Relaxed crystal structures

KLiPo (P4/nmm), relaxed in r2SCAN+rVV10:
{"group": "P4/nmm", "origin": 2, "cell": {"a": 4.926, "c": 7.839}, "sites": [["K", "2c", 0.25, 0.25, 0.3344], ["Li", "2a", 0.75, 0.25, 0], ["Po", "2c", 0.25, 0.25, 0.7973]]}

NaLiPo (P4/nmm), relaxed in r2SCAN+rVV10:
{"group": "P4/nmm", "origin": 2, "cell": {"a": 4.601, "c": 7.496}, "sites": [["Na", "2c", 0.25, 0.25, 0.3443], ["Li", "2a", 0.75, 0.25, 0], ["Po", "2c", 0.25, 0.25, 0.77]]}

NaBeN (P4/nmm), relaxed in r2SCAN+rVV10:
{"group": "P4/nmm", "origin": 2, "cell": {"a": 3.123, "c": 5.648}, "sites": [["Na", "2c", 0.25, 0.25, 0.3543], ["Be", "2a", 0.75, 0.25, 0], ["N", "2c", 0.25, 0.25, 0.8426]]}

MgNH (P4/nmm), relaxed in r2SCAN+rVV10:
{"group": "P4/nmm", "origin": 2, "cell": {"a": 3.94, "c": 4.118}, "sites": [["H", "2c", 0.25, 0.25, 0.5682], ["Mg", "2a", 0.75, 0.25, 0], ["N", "2c", 0.25, 0.25, 0.8168]]}

BeNH (P6/m), relaxed in r2SCAN+rVV10:
{"group": "P6/m", "cell": {"a": 9.843, "c": 2.964}, "sites": [["Be", "6j", 0.4213, 0.0649, 0], ["Be", "6k", 0.2938, 0.8763, 0.5], ["N", "6j", 0.3803, 0.8652, 0], ["N", "6k", 0.3453, 0.087, 0.5], ["H", "6j", 0.3065, 0.7476, 0], ["H", "6k", 0.2296, 0.0553, 0.5]]}
